Relaxed point defects in KIO3 (P213)

Each is one defect in a periodic cell, named by the atoms that it adds and removes. Nearby atoms may have rearranged, and its site needn't be the most stable one. Unless it was free, the lattice is the bulk crystal's, which may come from another functional.

One interstitial H atom (HI12K12O36, charge +1), loosely relaxed in r2SCAN+rVV10:
61
Lattice="-7.2513 0 7.2513 -7.2513 7.2513 0 -7.2513 -7.2513 -7.2513" pbc="T T T"
K -13.886 0.492 -6.641
O -11.355 0.285 -5.511
O -10.488 -3.319 -5.263
I -11.689 -4.345 -4.38
O -14.286 1.583 -4.158
K -8.146 -3.067 -4.077
O -16.08 -0.503 -3.82
O -8.86 -0.477 -3.806
O -12.461 -3.068 -3.351
O -10.577 -5.102 -3.166
K -11.486 -0.504 -2.861
O -11.403 2.472 -2.931
I -15.254 0.774 -2.85
I -7.967 0.759 -2.824
O -6.751 -0.283 -1.991
O -13.988 -0.224 -2.028
O -7.599 -3.905 -1.56
O -7.774 3.352 -1.596
O -15.092 -3.573 -1.282
K -10.094 -4.267 -0.668
I -13.544 -2.859 -0.715
I -6.383 -2.879 -0.696
I -6.522 4.348 -0.742
O -3.838 -1.569 -0.506
K -10.211 3.019 -0.527
O -11.056 -1.687 -0.445
O -18.491 -1.448 -0.412
O -9.322 0.462 -0.278
O -2.059 0.535 -0.183
O -16.528 0.487 -0.133
O -12.746 -4.333 -0.025
O -5.705 3.055 0.222
O -12.866 3.134 0.368
O -7.444 -2.052 0.509
K -13.88 0.64 0.628
O -7.542 5.103 0.552
K -6.675 0.607 0.689
I -17.404 -0.751 0.846
I -10.088 -0.779 0.793
I -2.87 -0.754 0.796
O -14.077 -2.144 0.887
O -11.377 0.225 1.557
O -4.17 0.222 1.591
O -10.196 -3.865 2.04
H -13.098 -2.503 1.991
O -10.326 3.883 2.097
I -11.773 -4.494 2.598
O -12.581 -2.768 2.846
I -11.59 2.879 2.911
K -15.033 4.233 3.022
O -14.175 1.512 3.161
O -7.051 1.599 3.197
K -7.883 4.257 3.156
O -8.849 -0.516 3.401
O -12.388 4.143 3.935
O -10.576 2.053 4.166
K -11.511 -0.567 4.255
K -11.49 6.695 4.273
I -8.043 0.732 4.439
O -6.766 -0.296 5.204
K -10.333 3.026 6.649

One interstitial H atom (HI12K12O36, charge -1), loosely relaxed in r2SCAN+rVV10:
61
Lattice="-7.2513 0 7.2513 -7.2513 7.2513 0 -7.2513 -7.2513 -7.2513" pbc="T T T"
O -10.297 -3.5 -5.215
I -11.662 -4.386 -4.43
K -7.808 -3.001 -4.341
O -14.392 1.577 -4.165
O -8.773 -0.515 -3.803
O -16.088 -0.564 -3.686
O -12.445 -3.013 -3.569
O -5.175 -3.091 -3.435
O -10.775 -5.18 -3.065
O -10.625 2.086 -3.084
K -11.504 -0.588 -3.01
I -15.301 0.81 -2.805
I -7.998 0.795 -2.827
O -6.658 -0.144 -2.054
O -13.949 -0.062 -1.985
O -7.804 -3.766 -1.602
O -7.767 3.467 -1.561
O -14.741 -4.331 -1.458
I -6.463 -2.849 -0.808
I -6.438 4.395 -0.751
K -10.324 -4.234 -0.603
I -13.8 -2.905 -0.554
O -10.76 -1.546 -0.636
K -10.243 2.972 -0.589
O -18.401 -1.576 -0.51
O -3.796 -1.645 -0.512
O -16.577 0.491 -0.202
O -2.064 0.475 -0.163
O -9.132 0.603 -0.087
O -12.91 3.063 0.105
O -5.6 3.053 0.12
O -15.397 -2.424 0.244
O -12.928 -4.147 0.504
O -7.373 -2.062 0.544
K -13.918 -6.592 0.584
K -13.928 0.623 0.647
O -7.374 5.14 0.609
H -13.12 -1.803 0.68
K -6.552 0.598 0.653
I -17.396 -0.799 0.78
I -2.828 -0.848 0.797
I -9.994 -0.734 0.777
O -11.361 0.23 1.483
O -4.134 0.082 1.628
O -18.672 0.214 1.578
O -10.322 -3.425 2.051
O -10.306 3.77 2.069
I -11.675 2.87 2.842
I -18.873 2.851 2.852
O -14.318 1.637 3.117
O -6.95 1.593 3.13
K -15.128 4.312 3.064
K -7.842 4.236 3.183
O -8.775 -0.437 3.416
O -12.473 4.227 3.731
K -11.411 -0.609 4.225
O -10.801 2.073 4.204
K -11.508 6.685 4.282
I -7.97 0.851 4.435
O -6.731 -0.201 5.235
K -10.098 3.033 6.647

One interstitial H atom (HI12K12O36, atomic moments summing to 0.7 μB), loosely relaxed in r2SCAN+rVV10:
61
Lattice="-7.2513 0 7.2513 -7.2513 7.2513 0 -7.2513 -7.2513 -7.2513" pbc="T T T"
K -13.84 0.54 -6.582
O -11.375 0.016 -5.63
O -10.461 -3.426 -5.295
I -11.686 -4.401 -4.386
I -4.526 -4.267 -4.345
K -8.169 -3.133 -4.051
O -14.302 1.553 -4.119
O -16.065 -0.548 -3.8
O -8.814 -0.552 -3.684
O -12.463 -3.068 -3.441
O -10.614 -5.1 -3.1
K -11.484 -0.566 -2.965
I -15.258 0.739 -2.815
I -7.952 0.794 -2.826
O -11.8 3.254 -2.539
O -13.963 -0.25 -2.029
O -6.613 -0.075 -1.998
O -7.775 3.454 -1.648
O -7.621 -4.047 -1.532
O -15.071 -3.782 -1.501
I -6.369 -2.973 -0.773
I -13.638 -2.935 -0.799
I -6.483 4.365 -0.769
O -18.256 -1.656 -0.555
K -10.127 -4.282 -0.482
O -11.086 -1.646 -0.482
K -10.154 3.014 -0.465
O -3.809 -1.586 -0.447
O -9.294 0.449 -0.315
O -1.99 0.489 -0.161
O -16.513 0.45 -0.145
O -12.799 -4.333 -0.027
O -5.726 3.017 0.169
O -12.831 3.099 0.345
O -7.442 -2.118 0.419
O -7.482 5.123 0.54
K -13.824 0.56 0.613
O -14.416 -2.19 0.665
K -6.624 0.518 0.681
I -17.313 -0.886 0.779
I -10.072 -0.796 0.758
I -2.821 -0.776 0.831
O -11.312 0.25 1.55
O -4.097 0.242 1.622
H -13.234 -2.3 2.023
O -10.315 3.812 2.134
O -10.359 -3.314 2.236
O -12.862 -2.411 2.918
I -11.609 2.814 2.911
K -15.023 4.24 2.947
O -14.309 1.554 3.053
K -7.855 4.233 3.072
O -6.978 1.591 3.184
O -8.731 -0.526 3.405
O -12.399 4.098 3.92
O -10.627 1.973 4.176
K -11.388 -0.717 4.263
K -11.455 6.648 4.27
I -7.976 0.748 4.44
O -6.687 -0.233 5.247
K -10.308 2.917 6.636
